Relaxed structures from a DFT study of the reaction Cl* + H* → HCl(g) (recombinative desorption) at the two atoms of one dimer (Si-Cl and Si-H) on otherwise clean Si0.75Ge0.25(001)-2×1

They can include metastable forms and reference structures, such as a clean host or a free molecule. Learned potentials proposed many of the starting structures, and made any amorphous part.

A slab (ClGe27H33Si85), relaxed in r2SCAN+rVV10 with the first 64 atoms held:
146
Lattice="15.5313 0 0 0 15.5313 0 0 0 25" pbc="T T F"
H 1.941 0.808 6.032
H 5.824 0.808 6.032
H 9.707 0.808 6.032
H 13.59 0.77 6
H 1.941 3.074 6.032
H 5.824 3.074 6.032
H 9.707 3.074 6.032
H 13.59 3.112 6
H 1.941 4.691 6.032
H 5.824 4.691 6.032
H 9.707 4.653 6
H 13.59 4.653 6
H 1.941 6.957 6.032
H 5.824 6.957 6.032
H 9.707 6.995 6
H 13.59 6.995 6
H 1.941 8.536 6
H 5.824 8.574 6.032
H 9.707 8.574 6.032
H 13.59 8.574 6.032
H 5.824 10.84 6.032
H 9.707 10.84 6.032
H 13.59 10.84 6.032
H 1.941 10.878 6
H 1.941 12.457 6.032
H 5.824 12.457 6.032
H 9.707 12.457 6.032
H 13.59 12.457 6.032
H 1.941 14.723 6.032
H 5.824 14.723 6.032
H 9.707 14.723 6.032
H 13.59 14.723 6.032
Si 1.941 1.941 7
Si 5.824 1.941 7
Si 9.707 1.941 7
Ge 13.59 1.941 7
Si 1.941 5.824 7
Si 5.824 5.824 7
Ge 9.707 5.824 7
Ge 13.59 5.824 7
Ge 1.941 9.707 7
Si 5.824 9.707 7
Si 9.707 9.707 7
Si 13.59 9.707 7
Si 1.941 13.59 7
Si 5.824 13.59 7
Si 9.707 13.59 7
Si 13.59 13.59 7
Si 0 1.941 8.373
Ge 3.883 1.941 8.373
Si 7.766 1.941 8.373
Si 11.649 1.941 8.373
Ge 0 5.824 8.373
Si 3.883 5.824 8.373
Si 7.766 5.824 8.373
Si 11.649 5.824 8.373
Si 0 9.707 8.373
Si 3.883 9.707 8.373
Si 7.766 9.707 8.373
Si 11.649 9.707 8.373
Ge 0 13.59 8.373
Ge 3.883 13.59 8.373
Si 7.766 13.59 8.373
Si 11.649 13.59 8.373
Si 7.709 0.002 9.732
Si 3.921 3.905 9.737
Si 7.729 3.885 9.713
Si 11.718 3.884 9.714
Si 15.514 3.855 9.748
Si 3.887 7.769 9.722
Ge 11.66 7.767 9.745
Si 15.511 7.794 9.736
Si 0.007 11.623 9.735
Si 3.922 11.628 9.728
Si 7.779 11.647 9.713
Si 11.685 11.647 9.716
Ge 11.663 -0.001 9.77
Si 15.477 0.025 9.751
Ge 7.703 7.763 9.76
Ge 3.894 15.526 9.822
Si 1.96 3.878 11.002
Ge 9.726 3.887 11.018
Si 1.927 7.775 11.009
Si 1.974 11.637 11
Si 9.734 11.637 11.005
Si 9.643 15.525 11.035
Si 5.837 3.883 11.15
Si 9.686 7.767 11.051
Si 1.871 15.526 11.064
Si 13.596 0.012 11.221
Si 13.609 3.854 11.179
Si 5.757 7.765 11.181
Ge 13.612 7.793 11.23
Ge 13.618 11.65 11.198
Ge 5.86 11.677 11.181
Si 5.843 15.509 11.229
Si 1.927 1.953 12.345
Si 1.927 5.822 12.317
Si 1.949 9.714 12.34
Si 9.76 9.705 12.337
Si 1.953 13.56 12.348
Si 9.696 13.576 12.327
Si 9.706 1.919 12.37
Si 9.761 5.849 12.365
Si 13.551 1.945 12.605
Ge 5.788 1.957 12.62
Ge 5.766 5.815 12.6
Ge 5.803 9.688 12.635
Si 5.852 13.607 12.649
Si 13.643 13.617 12.606
Ge 13.594 5.783 12.655
Si 13.588 9.732 12.673
Si 7.909 9.684 13.838
Ge 0.062 1.848 13.92
Si 3.724 2.094 13.882
Si 11.539 2.066 13.887
Si 3.711 5.715 13.881
Si 11.521 5.77 13.91
Si 0.143 5.929 13.882
Ge 7.874 5.895 13.887
Si 0.116 9.624 13.868
Si 3.742 9.811 13.909
Si 11.534 9.764 13.884
Si 3.796 13.463 13.858
Ge 11.581 13.51 13.878
Si 0.121 13.676 13.885
Si 7.9 13.683 13.892
Ge 7.865 1.801 13.951
Si 10.653 0.033 14.627
Si 2.863 7.771 14.609
Si 0.995 11.65 14.633
Si 8.828 11.674 14.609
Si 1.019 3.904 14.655
Ge 2.903 15.524 14.664
Ge 8.855 3.856 14.781
Si 8.615 7.827 15.095
Si 11.017 7.777 15.064
Si 0.644 7.782 15.298
Si 11.034 11.617 15.321
Si 3.244 3.901 15.351
Si 11.163 3.905 15.363
Si 0.611 15.485 15.372
Si 8.442 15.463 15.381
Ge 3.292 11.659 15.473
H 11.493 7.794 16.478
Cl 7.844 7.863 17.023

A slab (ClGe27H33Si85), relaxed in r2SCAN+rVV10 with the first 64 atoms held:
146
Lattice="15.5313 0 0 0 15.5313 0 0 0 25" pbc="T T F"
H 1.941 0.808 6.032
H 5.824 0.808 6.032
H 9.707 0.808 6.032
H 13.59 0.77 6
H 1.941 3.074 6.032
H 5.824 3.074 6.032
H 9.707 3.074 6.032
H 13.59 3.112 6
H 1.941 4.691 6.032
H 5.824 4.691 6.032
H 9.707 4.653 6
H 13.59 4.653 6
H 1.941 6.957 6.032
H 5.824 6.957 6.032
H 9.707 6.995 6
H 13.59 6.995 6
H 1.941 8.536 6
H 5.824 8.574 6.032
H 9.707 8.574 6.032
H 13.59 8.574 6.032
H 5.824 10.84 6.032
H 9.707 10.84 6.032
H 13.59 10.84 6.032
H 1.941 10.878 6
H 1.941 12.457 6.032
H 5.824 12.457 6.032
H 9.707 12.457 6.032
H 13.59 12.457 6.032
H 1.941 14.723 6.032
H 5.824 14.723 6.032
H 9.707 14.723 6.032
H 13.59 14.723 6.032
Si 1.941 1.941 7
Si 5.824 1.941 7
Si 9.707 1.941 7
Ge 13.59 1.941 7
Si 1.941 5.824 7
Si 5.824 5.824 7
Ge 9.707 5.824 7
Ge 13.59 5.824 7
Ge 1.941 9.707 7
Si 5.824 9.707 7
Si 9.707 9.707 7
Si 13.59 9.707 7
Si 1.941 13.59 7
Si 5.824 13.59 7
Si 9.707 13.59 7
Si 13.59 13.59 7
Si 0 1.941 8.373
Ge 3.883 1.941 8.373
Si 7.766 1.941 8.373
Si 11.649 1.941 8.373
Ge 0 5.824 8.373
Si 3.883 5.824 8.373
Si 7.766 5.824 8.373
Si 11.649 5.824 8.373
Si 0 9.707 8.373
Si 3.883 9.707 8.373
Si 7.766 9.707 8.373
Si 11.649 9.707 8.373
Ge 0 13.59 8.373
Ge 3.883 13.59 8.373
Si 7.766 13.59 8.373
Si 11.649 13.59 8.373
Si 7.754 0.002 9.735
Si 3.882 3.906 9.743
Si 7.684 3.888 9.713
Si 11.677 3.881 9.711
Si 15.481 3.854 9.744
Si 0.026 7.793 9.737
Si 3.933 7.769 9.721
Ge 11.694 7.765 9.749
Si 3.881 11.627 9.736
Si 7.735 11.645 9.716
Si 11.647 11.647 9.713
Si 15.505 11.626 9.734
Ge 11.705 0 9.766
Si 15.515 0.026 9.75
Ge 7.737 7.762 9.762
Ge 3.948 15.528 9.811
Si 1.932 0.009 11.039
Si 1.908 3.878 11.012
Ge 9.674 3.876 11.013
Si 1.986 7.775 11.007
Si 9.689 11.631 10.999
Si 1.92 11.651 11.014
Si 9.703 15.528 11.041
Si 9.73 7.756 11.059
Si 13.643 0.009 11.221
Si 13.563 3.842 11.163
Si 5.785 3.893 11.158
Si 5.804 7.767 11.192
Ge 13.662 7.792 11.224
Ge 5.805 11.669 11.195
Ge 13.57 11.656 11.189
Si 5.897 15.513 11.227
Si 1.93 1.945 12.344
Si 1.93 5.825 12.324
Si 1.942 9.713 12.342
Si 9.696 9.703 12.34
Si 1.941 13.597 12.34
Si 9.685 13.569 12.319
Si 9.688 1.921 12.384
Si 9.693 5.83 12.369
Si 13.545 1.942 12.6
Ge 5.785 1.958 12.611
Ge 5.797 5.821 12.622
Ge 13.622 5.771 12.632
Si 5.841 13.611 12.646
Si 13.634 13.613 12.611
Ge 5.835 9.685 12.663
Si 13.614 9.734 12.657
Si 11.552 9.667 13.843
Si 3.726 1.851 13.887
Si 11.53 1.853 13.879
Ge 0.057 2.039 13.905
Si 0.153 5.708 13.899
Ge 7.891 5.785 13.943
Si 11.543 5.843 13.863
Si 3.727 5.927 13.879
Si 3.746 9.565 13.892
Si 0.124 9.829 13.888
Si 7.932 9.788 13.893
Si 0.116 13.473 13.875
Si 7.893 13.484 13.871
Si 3.778 13.73 13.854
Ge 11.565 13.704 13.882
Ge 7.841 2.066 13.982
Si 2.86 3.891 14.613
Si 0.991 7.774 14.611
Si 10.605 11.66 14.629
Si 0.984 15.503 14.638
Si 8.768 15.524 14.623
Si 10.624 3.857 14.67
Ge 2.905 11.657 14.674
Si 8.486 7.819 15.064
Si 10.892 7.765 15.08
Si 10.992 0.035 15.338
Si 3.204 7.749 15.32
Si 8.391 11.65 15.31
Si 0.654 3.905 15.376
Si 0.6 11.657 15.355
Ge 3.279 0.005 15.459
Ge 8.371 3.924 15.594
H 11.444 7.777 16.464
Cl 7.785 7.842 17.021

A slab (Ge27H32Si85), relaxed in r2SCAN+rVV10 with the first 64 atoms held:
144
Lattice="15.5313 0 0 0 15.5313 0 0 0 25" pbc="T T F"
H 1.941 0.808 6.032
H 5.824 0.808 6.032
H 9.707 0.808 6.032
H 13.59 0.77 6
H 1.941 3.074 6.032
H 5.824 3.074 6.032
H 9.707 3.074 6.032
H 13.59 3.112 6
H 1.941 4.691 6.032
H 5.824 4.691 6.032
H 9.707 4.653 6
H 13.59 4.653 6
H 1.941 6.957 6.032
H 5.824 6.957 6.032
H 9.707 6.995 6
H 13.59 6.995 6
H 1.941 8.536 6
H 5.824 8.574 6.032
H 9.707 8.574 6.032
H 13.59 8.574 6.032
H 5.824 10.84 6.032
H 9.707 10.84 6.032
H 13.59 10.84 6.032
H 1.941 10.878 6
H 1.941 12.457 6.032
H 5.824 12.457 6.032
H 9.707 12.457 6.032
H 13.59 12.457 6.032
H 1.941 14.723 6.032
H 5.824 14.723 6.032
H 9.707 14.723 6.032
H 13.59 14.723 6.032
Si 1.941 1.941 7
Si 5.824 1.941 7
Si 9.707 1.941 7
Ge 13.59 1.941 7
Si 1.941 5.824 7
Si 5.824 5.824 7
Ge 9.707 5.824 7
Ge 13.59 5.824 7
Ge 1.941 9.707 7
Si 5.824 9.707 7
Si 9.707 9.707 7
Si 13.59 9.707 7
Si 1.941 13.59 7
Si 5.824 13.59 7
Si 9.707 13.59 7
Si 13.59 13.59 7
Si 0 1.941 8.373
Ge 3.883 1.941 8.373
Si 7.766 1.941 8.373
Si 11.649 1.941 8.373
Ge 0 5.824 8.373
Si 3.883 5.824 8.373
Si 7.766 5.824 8.373
Si 11.649 5.824 8.373
Si 0 9.707 8.373
Si 3.883 9.707 8.373
Si 7.766 9.707 8.373
Si 11.649 9.707 8.373
Ge 0 13.59 8.373
Ge 3.883 13.59 8.373
Si 7.766 13.59 8.373
Si 11.649 13.59 8.373
Si 7.752 0.002 9.734
Si 15.517 0.026 9.748
Si 3.88 3.906 9.744
Si 7.677 3.886 9.707
Si 11.676 3.882 9.711
Si 15.478 3.855 9.746
Si 0.027 7.793 9.736
Si 3.938 7.77 9.721
Si 3.879 11.626 9.737
Si 7.728 11.647 9.71
Si 11.649 11.647 9.709
Si 15.502 11.623 9.736
Ge 11.704 0 9.765
Ge 7.751 7.761 9.77
Ge 11.698 7.765 9.754
Ge 3.949 15.528 9.811
Si 1.933 0.01 11.038
Si 9.7 0 11.038
Si 1.906 3.878 11.014
Ge 9.665 3.88 11
Si 1.988 7.775 11.004
Si 1.918 11.65 11.015
Si 9.683 11.64 10.978
Si 9.742 7.757 11.081
Si 13.646 0.008 11.216
Si 13.56 3.849 11.169
Si 5.784 3.889 11.159
Si 5.813 7.769 11.19
Ge 13.669 7.791 11.231
Ge 13.566 11.647 11.196
Ge 5.804 11.671 11.195
Si 5.898 15.511 11.227
Si 1.93 1.944 12.347
Si 1.929 5.828 12.321
Si 1.942 9.71 12.341
Si 9.725 9.727 12.342
Si 1.94 13.598 12.339
Si 9.686 13.569 12.308
Si 9.691 1.928 12.369
Si 9.721 5.816 12.39
Si 13.548 1.94 12.592
Ge 5.788 1.955 12.613
Ge 5.79 5.824 12.617
Ge 13.612 5.776 12.648
Si 5.845 13.609 12.65
Si 13.637 13.612 12.604
Ge 5.836 9.684 12.664
Si 13.603 9.727 12.674
Si 3.729 1.848 13.888
Si 11.531 1.859 13.861
Ge 0.055 2.041 13.907
Si 0.154 5.715 13.899
Si 3.724 5.927 13.878
Si 11.549 5.908 13.913
Si 3.746 9.563 13.893
Si 11.549 9.6 13.886
Si 0.123 9.826 13.89
Si 7.93 9.834 13.901
Si 0.116 13.476 13.874
Si 7.899 13.469 13.868
Si 3.779 13.731 13.851
Ge 11.565 13.69 13.866
Ge 7.85 2.062 13.971
Ge 7.868 5.736 13.971
Si 2.86 3.887 14.61
Si 0.997 7.776 14.618
Si 8.809 7.803 14.64
Si 10.648 11.626 14.633
Si 0.982 15.506 14.641
Si 8.778 15.515 14.602
Si 10.689 3.885 14.674
Ge 2.904 11.658 14.666
Si 10.996 0.032 15.319
Si 3.214 7.748 15.328
Si 11.036 7.768 15.32
Si 0.604 11.657 15.35
Si 8.422 11.663 15.348
Si 0.657 3.909 15.371
Ge 3.278 0.003 15.46
Ge 8.416 3.89 15.612

A slab (Ge27H32Si85), relaxed in r2SCAN+rVV10 with the first 64 atoms held:
144
Lattice="15.5313 0 0 0 15.5313 0 0 0 25" pbc="T T F"
H 1.941 0.808 6.032
H 5.824 0.808 6.032
H 9.707 0.808 6.032
H 13.59 0.77 6
H 1.941 3.074 6.032
H 5.824 3.074 6.032
H 9.707 3.074 6.032
H 13.59 3.112 6
H 1.941 4.691 6.032
H 5.824 4.691 6.032
H 9.707 4.653 6
H 13.59 4.653 6
H 1.941 6.957 6.032
H 5.824 6.957 6.032
H 9.707 6.995 6
H 13.59 6.995 6
H 1.941 8.536 6
H 5.824 8.574 6.032
H 9.707 8.574 6.032
H 13.59 8.574 6.032
H 5.824 10.84 6.032
H 9.707 10.84 6.032
H 13.59 10.84 6.032
H 1.941 10.878 6
H 1.941 12.457 6.032
H 5.824 12.457 6.032
H 9.707 12.457 6.032
H 13.59 12.457 6.032
H 1.941 14.723 6.032
H 5.824 14.723 6.032
H 9.707 14.723 6.032
H 13.59 14.723 6.032
Si 1.941 1.941 7
Si 5.824 1.941 7
Si 9.707 1.941 7
Ge 13.59 1.941 7
Si 1.941 5.824 7
Si 5.824 5.824 7
Ge 9.707 5.824 7
Ge 13.59 5.824 7
Ge 1.941 9.707 7
Si 5.824 9.707 7
Si 9.707 9.707 7
Si 13.59 9.707 7
Si 1.941 13.59 7
Si 5.824 13.59 7
Si 9.707 13.59 7
Si 13.59 13.59 7
Si 0 1.941 8.373
Ge 3.883 1.941 8.373
Si 7.766 1.941 8.373
Si 11.649 1.941 8.373
Ge 0 5.824 8.373
Si 3.883 5.824 8.373
Si 7.766 5.824 8.373
Si 11.649 5.824 8.373
Si 0 9.707 8.373
Si 3.883 9.707 8.373
Si 7.766 9.707 8.373
Si 11.649 9.707 8.373
Ge 0 13.59 8.373
Ge 3.883 13.59 8.373
Si 7.766 13.59 8.373
Si 11.649 13.59 8.373
Si 7.708 0.002 9.731
Si 3.927 3.907 9.74
Si 7.729 3.886 9.712
Si 11.725 3.883 9.708
Si 15.518 3.856 9.748
Si 3.887 7.769 9.723
Si 15.508 7.794 9.737
Si 0.013 11.623 9.735
Si 3.928 11.625 9.731
Si 7.776 11.647 9.71
Si 11.691 11.649 9.71
Ge 11.665 -0.001 9.767
Si 15.477 0.024 9.751
Ge 7.695 7.763 9.763
Ge 11.644 7.767 9.754
Ge 3.894 15.526 9.82
Si 9.646 -0.001 11.031
Si 1.963 3.878 11.002
Ge 9.735 3.889 11.004
Si 1.925 7.775 11.008
Si 1.978 11.637 11.001
Si 9.739 11.65 10.985
Si 9.668 7.774 11.07
Si 1.871 15.526 11.064
Si 13.596 0.011 11.22
Si 5.841 3.888 11.158
Si 13.612 3.851 11.177
Si 5.751 7.766 11.19
Ge 13.603 7.793 11.229
Ge 5.866 11.666 11.191
Ge 13.622 11.651 11.194
Si 5.841 15.507 11.225
Si 1.927 1.953 12.344
Si 1.922 5.822 12.317
Si 1.946 9.712 12.341
Si 9.726 9.734 12.342
Si 1.951 13.561 12.349
Si 9.7 13.579 12.313
Si 9.712 1.926 12.359
Si 9.73 5.84 12.379
Si 13.549 1.944 12.605
Ge 5.788 1.953 12.615
Ge 5.774 5.818 12.617
Si 5.851 13.604 12.645
Si 13.64 13.615 12.605
Ge 13.595 5.783 12.653
Ge 5.824 9.681 12.66
Si 13.591 9.73 12.669
Ge 0.061 1.849 13.918
Ge 7.869 1.8 13.934
Si 3.725 2.092 13.88
Si 11.535 2.066 13.883
Si 3.708 5.714 13.88
Si 11.53 5.705 13.926
Si 0.143 5.929 13.888
Ge 7.871 5.966 13.933
Si 0.115 9.625 13.874
Si 7.918 9.604 13.899
Si 3.744 9.806 13.905
Si 11.539 9.817 13.884
Si 3.797 13.461 13.857
Ge 11.576 13.493 13.873
Si 0.118 13.677 13.886
Si 7.905 13.668 13.872
Si 10.656 0.024 14.617
Si 2.857 7.77 14.607
Si 10.675 7.769 14.626
Si 8.789 11.637 14.607
Si 0.992 11.653 14.636
Si 1.019 3.901 14.657
Ge 2.902 15.522 14.662
Ge 8.799 3.879 14.782
Si 0.64 7.782 15.304
Si 3.245 3.899 15.351
Si 11.123 3.873 15.399
Si 8.467 7.827 15.375
Si 11.008 11.629 15.359
Si 0.607 15.487 15.373
Si 8.445 15.454 15.362
Ge 3.291 11.655 15.467
